Relaxed structures from a DFT study of one Ne atom in amorphous Al2O3

They can include metastable forms, forms that only their symmetry keeps from distorting, and reference structures, such as a clean host or a free molecule. Many lattices were held, and may come from another functional. Learned potentials proposed many of the starting structures, and made any amorphous part.

A cell of the film with one added Ne (44 Al, 1 Ne and 66 O atoms), relaxed in r2SCAN+rVV10:
111
Lattice="10.6139 0.2019 -0.0812 0.2051 10.4397 0.0817 -0.0817 0.0798 10.5084" pbc="T T T"
Al 2.659 0.361 -0.007
O 9.309 0.948 0.029
O 2.854 6.054 0.133
Al 6.615 8.238 0.242
O 5.611 1.766 0.267
O 0.591 4.612 0.357
O 4.899 7.873 0.38
Al 4.949 3.397 0.653
O 8.57 5.188 0.742
Al 1.171 6.32 0.693
Al 9.083 7.198 0.684
Al 0.105 1.6 0.819
O 1.858 2.218 0.948
O 5.499 5.138 0.939
Al 0.616 8.945 0.892
O 6.826 9.948 0.884
Al 4.228 6.46 1.15
O 9.475 8.955 1.151
Al 8.56 10.418 1.198
O 3.573 0.186 1.604
Al 5.331 0.552 1.584
O 9.833 3.02 1.632
O 0.825 0.084 1.656
O 7.381 7.313 1.713
O 1.714 7.818 1.664
Al 7.093 5.205 1.78
O 10.344 6.519 1.813
Al 10.35 4.751 2.028
O 4.27 3.123 2.338
O 6.975 3.412 2.335
Al 2.488 2.952 2.483
O 8.492 0.893 2.59
Al 2.242 0.089 2.784
Al 8.587 2.739 2.848
O 1.302 4.148 2.915
O 3.737 6.575 2.879
O 5.956 1.002 3.186
Al 2.217 7.503 3.259
Al 5.677 2.744 3.423
Ne 10.379 9.175 3.372
O 9.349 4.441 3.55
O 6.935 5.662 3.524
Al 7.232 7.492 3.514
O 2.303 1.617 3.629
O 2.525 9.144 3.886
O 5.61 7.977 4.081
Al 7.703 0.558 4.203
O 1.371 6.357 4.231
O 7.678 9.164 4.229
O 8.161 2.304 4.532
Al 4.422 6.787 4.512
Al 8.291 5.305 4.637
Al 1.085 4.574 4.689
O 8.59 7.006 4.746
O 2.652 3.843 5.114
O 5.32 2.819 5.154
Al 1.967 2.05 5.358
O 0.345 2.836 5.369
Al 9.063 8.554 5.425
Al 6.073 9.134 5.403
O 4.63 10.2 5.388
O 4.925 5.499 5.521
O 9.354 10.459 5.477
O 3.136 7.551 5.624
O 0.24 8.326 5.734
Al 3.098 9.398 5.747
O 1.566 0.278 5.765
Al 9.282 2.845 5.788
O 6.729 0.38 5.863
Al 1.369 6.989 5.925
Al 5.115 1.26 6.064
Al 4.134 3.902 6.055
O 8.399 4.389 6.168
O 0.51 5.394 6.201
Al 0.301 10.004 6.345
O 3.348 1.948 6.51
O 5.873 7.906 6.681
O 8.308 8.76 7.048
O 9.107 1.818 7.187
Al 5.206 6.213 7.187
Al 8.382 10.615 7.165
O 3.298 9.505 7.62
O 4.407 4.579 7.678
O 5.145 1.201 7.84
O 1.291 7.166 7.797
Al 8.072 4.797 7.873
Al 0.547 5.536 7.924
O 6.88 6.044 7.877
O 10.516 9.996 7.932
Al 3.384 0.846 8.002
Al 7.191 7.858 8.088
O 9.601 5.43 8.54
O 4.15 6.876 8.515
O 1.792 4.53 8.556
O 7.557 0.65 8.709
Al 0.817 8.544 8.809
Al 8.889 1.9 8.983
Al 4.297 8.615 9.001
O 6.09 9.023 8.989
O 2.258 1.583 9.121
O 8.088 3.523 9.119
Al 3.387 5.251 9.051
Al 5.862 0.509 9.297
O 10.506 2.827 9.589
O 4.259 10.345 9.734
Al 1.755 3.208 9.799
O 7.896 7.64 9.798
Al 9.515 4.358 10.025
O 3.528 3.774 10.127
O 0.118 7.521 10.135
O 1.683 9.516 10.065

A cell of the film with one added Ne (44 Al, 1 Ne and 66 O atoms), relaxed in r2SCAN+rVV10:
111
Lattice="10.6139 0.2019 -0.0812 0.2051 10.4397 0.0817 -0.0817 0.0798 10.5084" pbc="T T T"
Al 2.673 0.403 -0.003
O 9.337 0.882 0.028
O 2.84 6.088 0.125
Al 6.623 8.23 0.24
O 5.566 1.743 0.295
O 0.606 4.605 0.366
O 4.909 7.87 0.385
Al 4.916 3.389 0.665
O 8.578 5.182 0.739
Al 1.162 6.335 0.697
Al 9.084 7.196 0.712
Al 0.105 1.565 0.848
O 1.876 2.157 0.945
O 5.491 5.126 0.934
O 6.833 9.94 0.885
Al 0.593 8.969 0.965
Al 4.228 6.458 1.143
Al 8.568 10.396 1.232
O 9.477 8.926 1.31
O 3.556 0.157 1.62
Al 5.317 0.521 1.599
O 9.826 3.01 1.62
O 7.371 7.292 1.701
O 1.717 7.829 1.67
O 0.759 0.077 1.78
Al 7.09 5.193 1.768
O 10.355 6.503 1.82
Al 10.352 4.736 2.024
O 4.261 3.121 2.349
O 6.972 3.404 2.329
Al 2.486 2.922 2.496
O 8.478 0.911 2.591
Al 2.229 0.064 2.813
Al 8.585 2.741 2.848
O 1.294 4.114 2.91
O 3.738 6.572 2.87
O 5.947 0.99 3.195
Al 2.212 7.493 3.258
Al 5.679 2.736 3.419
O 6.938 5.65 3.509
Al 7.23 7.481 3.5
O 2.317 1.596 3.644
O 9.357 4.432 3.552
O 2.539 9.117 3.91
O 5.614 7.974 4.078
Al 7.7 0.561 4.198
O 1.391 6.326 4.22
O 7.682 9.162 4.196
O 8.154 2.313 4.535
Al 4.426 6.78 4.499
Al 8.286 5.297 4.63
Al 1.078 4.557 4.683
O 8.583 6.998 4.727
O 2.651 3.827 5.082
O 5.326 2.815 5.153
Al 1.976 2.04 5.364
O 0.351 2.828 5.375
Al 9.063 8.559 5.363
Al 6.084 9.128 5.401
O 4.635 10.184 5.396
O 9.354 10.462 5.44
O 4.969 5.494 5.488
O 3.146 7.524 5.643
O 0.246 8.34 5.587
O 1.585 0.269 5.776
Al 9.285 2.842 5.79
Al 3.11 9.377 5.761
O 6.738 0.369 5.856
Al 1.357 6.994 5.898
Al 4.127 3.92 6.009
Al 5.118 1.25 6.058
O 8.414 4.396 6.173
O 0.508 5.401 6.194
Al 0.303 9.99 6.283
O 3.362 1.942 6.504
O 5.875 7.903 6.682
O 8.313 8.741 7.01
O 9.122 1.805 7.179
Al 5.175 6.231 7.171
Al 8.408 10.599 7.16
O 4.258 4.658 7.603
O 3.291 9.492 7.634
O 5.149 1.146 7.832
O 1.235 7.221 7.775
Al 8.101 4.816 7.876
Al 0.531 5.574 7.914
O 6.858 6.024 7.889
O 10.488 9.987 7.871
Al 3.386 0.833 7.989
Al 7.201 7.848 8.079
O 4.149 6.892 8.53
O 1.746 4.556 8.575
O 9.602 5.477 8.559
O 7.567 0.65 8.705
Al 0.787 8.591 8.832
Ne 5.844 3.43 8.876
Al 8.933 1.873 8.982
Al 3.338 5.285 9.046
Al 4.306 8.615 9.014
O 6.1 9.012 8.99
O 2.297 1.607 9.106
O 8.19 3.518 9.099
Al 5.87 0.479 9.301
O 10.535 2.796 9.611
O 4.255 10.328 9.746
Al 1.748 3.209 9.798
O 7.924 7.661 9.801
Al 9.547 4.354 10.024
O 3.501 3.805 10.134
O 1.607 9.608 10.107
O 0.103 7.564 10.164

A cell of the film with one added Ne (44 Al, 1 Ne and 66 O atoms), relaxed in r2SCAN+rVV10:
111
Lattice="10.6139 0.2019 -0.0812 0.2051 10.4397 0.0817 -0.0817 0.0798 10.5084" pbc="T T T"
Al 2.715 0.385 0.008
O 9.353 0.879 0.03
O 2.879 6.093 0.134
Al 6.648 8.237 0.239
O 5.625 1.76 0.268
O 0.639 4.603 0.359
O 4.934 7.872 0.379
Al 4.993 3.403 0.679
O 8.596 5.208 0.732
Al 1.198 6.34 0.692
Al 9.115 7.198 0.715
Al 0.12 1.568 0.853
O 5.523 5.154 0.935
O 6.859 9.943 0.892
O 1.873 2.183 0.978
Al 0.622 8.972 0.972
Al 4.252 6.471 1.163
Al 8.595 10.392 1.238
O 9.508 8.925 1.325
O 3.592 0.175 1.619
Al 5.353 0.547 1.588
O 9.835 3.028 1.605
O 7.39 7.294 1.71
O 1.75 7.833 1.673
O 0.788 0.083 1.783
Al 7.115 5.219 1.773
O 10.392 6.502 1.813
Al 10.39 4.741 2.029
O 6.977 3.416 2.299
O 4.304 3.129 2.355
Al 2.528 2.939 2.49
O 8.504 0.921 2.587
Al 2.262 0.081 2.813
Al 8.59 2.758 2.828
O 1.337 4.132 2.914
O 3.755 6.573 2.892
O 5.973 1.004 3.191
Al 2.228 7.5 3.271
Al 5.712 2.752 3.437
O 9.334 4.454 3.513
O 6.922 5.652 3.524
Al 7.228 7.486 3.506
O 2.381 1.612 3.642
O 2.564 9.13 3.903
O 5.62 7.968 4.101
Al 7.697 0.571 4.182
O 1.393 6.331 4.228
O 7.687 9.17 4.191
O 8.112 2.334 4.508
Al 4.427 6.779 4.532
Al 8.29 5.306 4.625
Al 1.1 4.558 4.687
O 8.593 7.006 4.716
O 0.32 2.816 5.209
O 5.335 2.819 5.166
O 2.651 3.833 5.165
Al 1.987 2.046 5.342
Al 9.07 8.57 5.349
Al 6.096 9.127 5.415
O 4.654 10.187 5.405
O 9.367 10.485 5.424
O 4.929 5.492 5.546
O 3.136 7.542 5.644
O 0.249 8.342 5.575
Al 9.277 2.843 5.739
O 1.593 0.277 5.755
Al 3.123 9.391 5.763
O 6.751 0.371 5.856
Al 1.356 6.995 5.905
Al 5.136 1.254 6.067
Al 4.15 3.89 6.087
O 8.426 4.399 6.159
O 0.536 5.382 6.214
Al 0.315 9.99 6.26
O 3.376 1.93 6.513
O 5.905 7.895 6.692
O 8.344 8.757 7.002
Al 8.419 10.617 7.145
O 9.087 1.841 7.164
Al 5.245 6.201 7.206
Ne 0.906 2.423 7.487
O 3.315 9.51 7.639
O 4.451 4.561 7.713
O 5.186 1.191 7.845
O 1.229 7.232 7.773
Al 8.11 4.783 7.878
Al 0.572 5.565 7.938
O 6.925 6.044 7.898
O 10.525 10.019 7.858
Al 3.429 0.851 8.021
Al 7.245 7.862 8.083
O 4.174 6.874 8.513
O 1.825 4.578 8.595
O 9.637 5.408 8.554
O 7.596 0.627 8.704
Al 0.803 8.609 8.829
Al 8.916 1.879 8.987
Al 4.339 8.607 9
O 6.13 9.014 8.986
O 8.119 3.506 9.13
Al 3.427 5.259 9.078
O 2.381 1.635 9.181
Al 5.903 0.499 9.301
O 10.529 2.8 9.63
O 4.295 10.32 9.746
O 7.961 7.684 9.808
Al 1.783 3.247 9.866
Al 9.54 4.337 10.046
O 1.63 9.616 10.109
O 3.544 3.811 10.193
O 0.131 7.572 10.164

A cell of the film with one added Ne (44 Al, 1 Ne and 66 O atoms), relaxed in r2SCAN+rVV10:
111
Lattice="10.3617 -0.0377 0.2703 -0.0327 10.7038 -0.0019 0.276 0.0016 10.5799" pbc="T T T"
Al 4.699 2.236 0.499
Al 5.415 4.943 0.54
O 2.399 10.022 0.492
O 5.391 0.545 0.611
O 3.902 3.946 0.631
Al 1.828 7.502 0.676
Al 4.405 7.762 0.812
O 9.844 9.85 0.773
O 9.489 5.345 0.909
Al 7.846 6.071 0.969
O 1.905 5.897 1.387
O 6.791 4.571 1.647
O 5.008 6.353 1.578
Ne 7.344 9.601 1.594
Al 2.226 4.145 1.661
O 0.351 7.738 1.696
O 10.151 1.44 1.818
O 7.369 1.666 1.999
O 2.469 2.001 2.035
O 3.105 8.228 2.037
Al 0.206 5.909 2.059
Al 2.789 10.02 2.155
O 5.167 2.419 2.302
Al 5.901 0.677 2.353
O 7.499 7.051 2.408
Al 10.189 9.291 2.46
O 0.641 4.245 2.658
Al 1.031 1.395 2.772
Al 6.804 3.294 2.848
O 4.239 0.055 2.869
Al 8.822 1.746 2.895
O 1.19 10.322 2.878
Al 5.878 6.649 3.224
Al 3.676 2.362 3.263
O 3.143 4.043 3.267
O 8.553 3.376 3.457
O 5.227 8.344 3.483
O 9.018 8.92 3.707
Al 3.51 7.706 3.805
O 6.502 -0.012 3.918
O 9.729 6.159 3.973
O 4.415 6.196 4.15
Al 8.245 7.312 4.071
O 9.007 0.66 4.227
O 0.508 2.171 4.293
O 2.077 6.759 4.315
Al 10.078 3.819 4.408
Al 4.929 9.891 4.363
O 7.064 6.003 4.526
O 6.18 3.418 4.578
Al 3.033 5.191 4.553
O 3.206 9.255 4.703
O 3.928 1.792 4.844
Al 7.935 9.998 4.772
Al 0.524 6.468 5.016
O 7.294 8.397 5.345
Al 7.211 4.585 5.477
O 1.086 4.801 5.524
Al 9.99 0.877 5.732
Al 4.814 2.994 5.703
O 8.899 4.079 5.882
O 0.767 10.312 5.891
O 3.778 4.447 6.005
Al 2.511 9.946 6.141
O 5.195 9.906 6.221
O 10.138 7.423 6.418
O 8.521 10.617 6.477
Al 6.126 8.366 6.68
O 6.236 4.711 6.943
Al 0.282 8.888 6.91
O 2.962 0.684 7.079
O 10.369 2.005 7.15
O 5.287 2.218 7.219
O 4.96 7.211 7.246
Al 1.585 4.696 7.263
Al 4.521 5.526 7.294
O 2.059 8.708 7.343
Al 4.889 0.48 7.469
Al 9.35 3.454 7.471
Al 1.574 1.657 7.655
O 2.65 5.979 7.778
O 2.278 3.231 7.959
O 7.198 8.556 8.118
O 7.862 2.988 8.215
Al 8.135 10.222 8.191
Al 6.098 3.471 8.26
O 6.49 0.266 8.457
O 10.381 4.521 8.493
Al 2.606 7.55 8.575
O 9.713 9.288 8.576
O 4.608 4.453 8.765
O 4.154 10.19 8.877
O 1.229 0.872 9.236
Al 3.207 3.574 9.51
Al 7.096 7.558 9.554
Al 2.869 0.329 9.724
O 8.589 0.532 9.706
O 1.169 7.694 9.682
Al 7.922 2.168 9.797
Al 5.645 10.191 9.812
O 3.718 1.883 9.858
O 6.32 2.945 10.09
O 6.825 5.888 10.079
O 3.553 7.43 10.099
Al 10.017 8.528 10.159
Al 10.449 4.166 10.327
O 9.51 2.689 10.371
O 8.611 7.538 10.432
O 1.746 3.847 10.507
O 5.953 8.598 10.501
Al 10.145 0.869 10.66

A cell of the film with one added Ne (44 Al, 1 Ne and 66 O atoms), relaxed in r2SCAN+rVV10:
111
Lattice="10.3617 -0.0377 0.2703 -0.0327 10.7038 -0.0019 0.276 0.0016 10.5799" pbc="T T T"
Al 4.917 2.123 0.468
Al 5.455 4.981 0.524
O 5.194 0.337 0.635
O 4.028 3.883 0.616
O 2.312 10.124 0.562
Al 1.866 7.483 0.844
O 9.842 9.785 0.75
Al 7.933 6.02 0.923
O 9.554 5.285 1.015
Al 4.545 7.996 0.992
O 1.976 5.855 1.549
O 5.012 6.39 1.475
O 6.812 4.616 1.631
O 7.507 0.502 1.722
Al 2.29 4.059 1.736
O 10.106 1.355 1.835
O 0.374 7.711 1.82
O 2.425 2.108 2.116
Al 0.244 5.871 2.138
O 5.405 2.385 2.232
O 2.984 8.311 2.229
Al 2.711 10.095 2.198
Al 5.949 10.493 2.237
O 7.65 7.094 2.313
O 5.5 8.72 2.384
Al 10.158 9.29 2.46
Al 8.574 1.35 2.712
O 0.636 4.172 2.725
Al 0.96 1.439 2.792
O 4.107 0.236 2.917
Al 6.657 3.46 2.907
O 1.132 10.358 2.946
Al 5.965 6.948 2.964
Al 3.871 2.201 3.144
O 8.352 3.041 3.173
O 3.414 4.013 3.269
O 9.001 8.931 3.722
O 9.735 6.094 4.004
O 4.505 6.691 3.987
Al 8.3 7.292 4.027
Al 3.203 7.858 3.952
O 6.336 10.648 4.036
Al 9.789 3.582 4.168
O 8.907 0.666 4.28
O 0.429 2.153 4.321
O 7.031 6.004 4.335
Al 3.445 5.324 4.385
O 2.109 6.563 4.527
O 6.099 3.546 4.605
Al 4.688 10.651 4.65
O 4.123 1.7 4.841
O 3.255 9.394 4.818
Al 7.872 9.965 4.771
Al 0.466 6.272 5.138
O 7.144 8.357 5.186
Al 7.138 4.723 5.466
O 8.766 4.007 5.643
Al 4.817 3.033 5.736
Al 9.95 0.87 5.757
O 3.843 4.535 5.915
O 0.772 10.332 5.946
O 0.7 4.778 6.054
O 10.087 7.479 6.279
Al 2.485 9.968 6.317
O 5.154 10.069 6.321
Al 6.018 8.413 6.545
O 8.527 10.49 6.471
O 4.785 7.238 6.754
Al 0.216 8.883 6.872
O 6.268 4.875 6.969
O 2.963 0.784 7.099
O 10.371 2.049 7.146
O 5.362 2.288 7.224
Al 9.548 3.683 7.268
Al 4.5 5.584 7.257
O 1.987 8.703 7.444
Al 4.885 0.584 7.602
Al 1.56 4.815 7.581
Al 1.55 1.741 7.702
O 2.325 3.292 8.028
O 2.736 6.044 7.972
O 7.136 8.451 7.991
O 8.016 3.182 8.089
Al 6.219 3.567 8.248
Al 8.116 10.129 8.162
O 6.497 0.24 8.488
O 9.665 9.149 8.572
O 4.665 4.442 8.733
O 10.372 4.543 8.724
Al 2.573 7.638 8.755
O 4.105 10.163 8.881
Ne 5.139 6.788 9.007
O 1.252 0.904 9.261
O 8.73 0.547 9.475
Al 8.084 2.176 9.548
Al 7.206 7.49 9.487
Al 3.313 3.555 9.574
Al 2.884 0.371 9.782
O 3.839 1.862 9.835
O 1.166 7.599 9.824
Al 5.633 10.105 9.775
O 6.46 2.799 9.973
O 6.97 5.786 10.046
Al 10.042 8.473 10.162
O 3.536 7.704 10.312
O 8.694 7.432 10.375
O 6.074 8.545 10.372
O 9.508 2.629 10.463
Al 10.482 4.076 10.464
O 1.825 3.822 10.583
Al 10.116 0.808 10.663

A cell of the film with one added Ne (44 Al, 1 Ne and 66 O atoms), relaxed in r2SCAN+rVV10:
111
Lattice="10.3617 -0.0377 0.2703 -0.0327 10.7038 -0.0019 0.276 0.0016 10.5799" pbc="T T T"
Al 4.88 2.128 0.488
Al 5.338 5.03 0.512
O 2.309 10.07 0.544
O 5.159 0.342 0.646
O 3.961 3.877 0.661
O 9.8 9.763 0.738
Al 1.865 7.466 0.793
Al 7.861 6.033 0.903
O 9.493 5.293 0.999
Al 4.537 7.963 0.992
O 1.937 5.849 1.536
O 6.761 4.611 1.559
O 4.954 6.374 1.587
O 7.472 0.501 1.723
O 10.073 1.339 1.843
Al 2.248 4.058 1.759
O 0.348 7.704 1.777
O 2.389 2.112 2.149
Al 0.204 5.874 2.114
O 5.369 2.392 2.246
O 2.964 8.296 2.21
Al 2.691 10.088 2.186
Al 5.915 10.499 2.244
O 7.605 7.083 2.321
O 5.476 8.726 2.384
Al 10.118 9.274 2.449
Al 8.536 1.352 2.715
O 0.59 4.175 2.719
Al 0.924 1.423 2.805
O 4.073 0.243 2.926
Al 6.619 3.491 2.881
O 1.105 10.339 2.931
Al 5.929 6.984 3.02
Al 3.841 2.219 3.168
O 8.307 3.049 3.165
O 3.378 4.032 3.311
O 8.951 8.921 3.72
Al 3.154 7.873 3.935
O 9.704 6.088 3.994
Al 8.279 7.281 4.034
O 6.306 10.647 4.047
O 4.5 6.762 4.124
Al 9.745 3.585 4.165
O 8.881 0.655 4.275
O 0.388 2.158 4.323
Al 3.439 5.347 4.427
O 7.008 6.009 4.361
O 2.084 6.56 4.501
O 6.05 3.571 4.591
Al 4.66 10.663 4.655
O 3.229 9.402 4.809
Al 7.836 9.96 4.788
O 4.105 1.718 4.863
Al 0.448 6.28 5.119
O 7.073 8.358 5.238
Al 7.097 4.712 5.479
O 8.723 3.992 5.649
Al 9.919 0.875 5.761
Al 4.784 3.073 5.757
O 3.835 4.594 5.971
O 0.763 10.361 5.957
O 0.649 4.801 6.066
O 10.11 7.549 6.196
Al 2.481 9.998 6.311
O 5.091 10.077 6.342
O 8.494 10.519 6.473
Al 5.985 8.459 6.649
Al 0.251 8.888 6.874
O 6.209 4.862 6.978
O 2.938 0.807 7.115
O 10.344 2.053 7.154
O 5.309 2.323 7.252
Al 9.512 3.673 7.277
O 4.824 7.321 7.297
Al 4.482 5.603 7.404
O 2.023 8.697 7.403
Al 4.846 0.614 7.621
Al 1.525 4.804 7.586
Al 1.519 1.746 7.718
Ne 8.486 6.154 7.701
O 2.313 3.293 8.041
O 2.695 6.022 7.966
O 7.163 8.535 8.016
O 7.981 3.193 8.111
Al 8.117 10.143 8.166
Al 6.186 3.579 8.284
O 6.465 0.274 8.495
O 9.683 9.155 8.56
O 10.351 4.505 8.738
Al 2.701 7.644 8.703
O 4.654 4.49 8.845
O 4.072 10.172 8.887
O 1.22 0.909 9.278
O 8.704 0.543 9.48
Al 7.108 7.512 9.458
Al 8.038 2.163 9.56
Al 3.262 3.557 9.61
Al 2.85 0.367 9.79
O 1.225 7.657 9.772
Al 5.602 10.123 9.778
O 3.799 1.865 9.857
O 6.417 2.784 9.98
O 6.786 5.859 10.012
Al 10.035 8.438 10.143
O 8.64 7.412 10.322
O 3.605 7.562 10.284
O 6.011 8.55 10.359
O 9.454 2.615 10.489
Al 10.433 4.057 10.481
O 1.771 3.8 10.606
Al 10.078 0.793 10.673

A cell of the film with one added Ne (44 Al, 1 Ne and 66 O atoms), relaxed in r2SCAN+rVV10:
111
Lattice="10.4265 -0.0272 -0.0919 -0.0272 10.315 0.1834 -0.0919 0.1834 10.7896" pbc="T T T"
Al 0.579 5.837 0.12
O 0.585 2.127 0.2
O 4.793 5.789 0.152
Al 2.822 9.781 0.255
O 9.09 9.257 0.417
O 4.392 0.397 0.472
Al 10.075 0.533 0.609
O 8.739 1.764 0.706
O 2.135 5.549 0.947
O 1.126 9.768 0.947
Al 9.791 3.278 1.026
Al 6.981 4.547 1.137
Al 0.076 8.212 1.055
O 9.678 6.56 1.183
Al 7.336 9.248 1.198
Al 2.059 2.694 1.311
O 5.709 8.492 1.316
O 6.049 3.052 1.546
O 8.393 3.872 1.905
Al 7.566 2.14 1.984
O 6.894 0.359 2.103
O 6.873 5.983 2.136
O 0.684 3.503 2.288
O 3.224 9.21 2.327
O 2.069 1.264 2.388
Al 8.466 6.775 2.441
Al 4.942 10.078 2.362
O 10.008 0.134 2.467
O 3.261 3.72 2.528
Al 2.779 5.419 2.531
O 8.106 8.497 2.659
Al 4.819 2.991 2.806
O 0.823 8.072 2.817
Al 1.355 9.86 2.809
O 4.087 6.528 2.989
O 4.527 1.327 3.324
Al 5.677 5.936 3.447
Al 8.364 10.271 3.441
O 8.206 1.859 3.621
Al 3.647 8.149 3.701
O 1.576 5.516 3.821
O 5.538 4.189 3.901
O 9.309 6.298 3.919
Al 2.844 1.24 3.979
Al 1.097 3.787 4.005
O 5.15 9.042 3.968
Al 0.547 6.945 4.168
O 6.677 6.875 4.537
O 2.063 9.954 4.541
Ne -0.024 0.972 4.919
O 2.258 2.656 4.889
Al 8.675 3.005 4.927
O 7.71 9.787 5.043
O 10.271 3.614 5.056
Al 6.416 8.557 5.082
Al 8.167 6.148 5.23
O 2.97 7.513 5.214
O 7.693 4.474 5.335
Al 5.942 4.296 5.666
O 0.497 7.759 5.73
O 4.825 5.53 5.994
Al 1.97 8.844 6.026
O 8.319 1.981 6.279
Al 8.319 0.241 6.354
Al 3.326 6.183 6.444
O 8.339 7.387 6.4
Al 1.838 2.795 6.7
O 2.089 4.904 6.664
O 5.97 8.414 6.789
O 3.365 9.633 6.818
O 5.968 3.087 6.892
O 1.458 1.025 6.975
O 9.718 9.734 7.029
Al 9.852 7.88 7.247
O 3.414 2.372 7.533
Al 3.107 0.634 7.817
Al 7.285 2.227 7.822
Al 7.167 7.52 7.824
Al 4.564 8.692 7.841
O 7.438 0.414 7.874
O 3.402 7.275 7.889
Al 0.939 5.043 7.983
O 7.067 5.748 8.021
O 9.862 5.928 7.99
O 1.108 8.519 7.987
O 0.762 3.301 8.122
Al 4.771 3.174 8.21
Al 0.587 10.299 8.313
O 8.528 3.225 8.67
O 8.497 8.258 8.734
O 4.603 10.235 8.771
O 4.432 4.729 8.866
Al 8.501 5.012 8.977
O 9.823 0.733 9.195
O 5.914 2.274 9.201
Al 10.125 2.57 9.241
Al 2.095 7.614 9.206
O 5.713 7.62 9.219
O 2.102 0.214 9.257
O 1.849 5.757 9.341
Al 5.791 5.756 9.354
Al 8.293 9.889 9.417
Al 5.442 0.743 9.893
O 9.896 4.58 10.338
Al 3.241 4.975 10.336
O 7.204 5.15 10.298
O 0.706 7.696 10.392
O 3.258 8.346 10.411
O 6.87 10.192 10.44
O 2.964 3.331 10.748
Al 4.845 7.744 10.858

A cell of the film with one added Ne (44 Al, 1 Ne and 66 O atoms), relaxed in r2SCAN+rVV10:
111
Lattice="10.4265 -0.0272 -0.0919 -0.0272 10.315 0.1834 -0.0919 0.1834 10.7896" pbc="T T T"
Al 0.586 5.835 0.103
O 0.665 2.21 0.225
O 4.852 5.817 0.195
Al 2.86 9.748 0.26
O 4.408 0.452 0.367
O 9.097 9.286 0.399
Al 10.095 0.572 0.596
O 8.78 1.819 0.717
O 3.498 3.312 0.752
O 1.126 9.805 0.918
O 2.106 5.51 1.004
Al 0.09 8.238 1.01
Al 9.758 3.338 1.062
Al 6.971 4.596 1.12
O 9.691 6.59 1.148
Al 7.348 9.328 1.167
O 5.729 8.566 1.28
O 6.075 3.084 1.444
Al 1.952 2.762 1.512
O 8.362 3.934 1.926
Al 7.549 2.195 1.995
O 6.868 6.097 2.039
O 6.91 0.418 2.085
O 3.232 9.293 2.217
Al 4.947 10.174 2.286
Al 4.556 3.126 2.398
O 0.572 3.53 2.379
Al 8.455 6.838 2.371
O 10.025 0.152 2.485
O 2.011 1.287 2.46
Al 2.662 5.567 2.644
O 8.097 8.55 2.632
O 0.828 8.098 2.781
Al 1.342 9.89 2.784
O 3.993 6.691 2.95
O 2.966 3.85 2.993
O 4.5 1.45 3.122
Al 5.608 6.073 3.275
Al 8.372 10.308 3.433
O 8.271 1.874 3.605
O 5.432 4.324 3.637
Al 3.542 8.333 3.74
O 1.44 5.614 3.889
O 9.208 6.366 3.885
O 5.108 9.163 3.945
Al 2.927 1.213 3.974
Al 1.287 3.789 4.044
Al 0.427 7.012 4.145
O 6.534 6.887 4.534
O 2.224 9.823 4.47
O 2.284 2.506 4.95
Al 8.803 2.999 4.904
O 7.713 9.786 5.029
Al 6.358 8.608 5.051
O 0.019 3.525 5.228
O 7.687 4.432 5.168
Al 8.049 6.145 5.17
O 3.048 7.483 5.262
Al 5.9 4.176 5.383
O 0.47 7.817 5.688
Al 1.983 8.774 6.062
O 4.769 5.208 6.157
Al 8.376 0.236 6.321
O 8.451 1.971 6.255
Al 3.356 6.128 6.445
O 8.334 7.326 6.385
Al 1.712 2.716 6.642
O 6.015 2.962 6.635
O 2.054 4.94 6.66
O 5.966 8.394 6.767
O 3.373 9.598 6.802
O 1.425 0.957 6.97
O 9.73 9.695 7.051
Al 9.85 7.837 7.228
O 3.404 2.358 7.391
Al 7.297 2.232 7.716
O 7.467 0.419 7.82
Al 3.121 0.622 7.761
Al 7.162 7.502 7.807
Al 4.574 8.675 7.832
Al 4.787 3.264 7.909
O 3.45 7.221 7.907
Al 0.962 5.025 8.004
O 7.047 5.723 7.997
O 9.889 5.932 8.023
O 1.136 8.44 7.951
O 0.751 3.284 8.134
Al 0.603 10.246 8.334
O 8.51 3.236 8.634
O 8.483 8.255 8.725
O 4.627 10.231 8.722
O 5.883 2.323 8.991
O 4.421 4.614 8.99
Al 8.488 5.017 8.957
O 9.853 0.757 9.222
Al 2.142 7.575 9.201
O 5.733 7.604 9.205
Al 10.087 2.605 9.26
Al 5.787 5.722 9.345
O 1.891 5.669 9.416
Al 8.297 9.91 9.38
O 2.105 10.42 9.4
Ne 2.661 2.473 9.636
Al 5.464 0.821 9.788
O 9.887 4.574 10.338
O 7.227 5.181 10.283
O 0.75 7.691 10.376
O 3.292 8.309 10.41
O 6.899 10.299 10.409
Al 3.329 4.973 10.506
Al 4.899 7.772 10.842
